Relaxed structures: P-6m2 WC(11-20) on P63mc ZnO(11-20)

2 cells of WC(11-20) on 1 of ZnO(11-20), with [1-100] along [0001]; the film is strained by +3.4% and −1.2% in the plane and −0.5% along its normal. The learned potential PET-MAD placed the film on the substrate, for up to three pairs of terminations. DFT then relaxed up to 6 Å on each side of the interface, with the rest of the substrate held and the rest of the film rigid, and the same atoms of each slab alone.

The strained slab of P-6m2 WC(11-20) alone (16 C and 16 W atoms), relaxed in r2SCAN+rVV10:
32
Lattice="5.2019 0 0 0 5.5981 0 0 0 23.04" pbc="T T F"
W 3.457 0.159 6.582
C 4.938 1.559 6.634
W 3.457 2.958 6.582
C 4.938 4.358 6.635
W 0.74 0.159 7.904
C 2.447 1.559 7.903
W 0.74 2.958 7.904
C 2.447 4.358 7.903
W 3.336 0.159 9.363
C 5.068 1.559 9.365
W 3.336 2.958 9.363
C 5.068 4.358 9.365
W 0.746 0.159 10.8
C 2.465 1.559 10.811
W 0.746 2.958 10.8
C 2.465 4.358 10.811
W 3.344 0.16 12.249
C 5.074 1.558 12.247
W 3.344 2.959 12.249
C 5.074 4.357 12.247
W 0.729 0.159 13.684
C 2.472 1.557 13.683
W 0.729 2.958 13.684
C 2.472 4.356 13.683
C 5.053 1.556 15.147
C 5.053 4.355 15.147
W 3.337 0.16 15.18
W 3.337 2.959 15.18
W 0.862 0.158 16.449
C 2.336 1.556 16.428
W 0.862 2.957 16.449
C 2.336 4.355 16.428
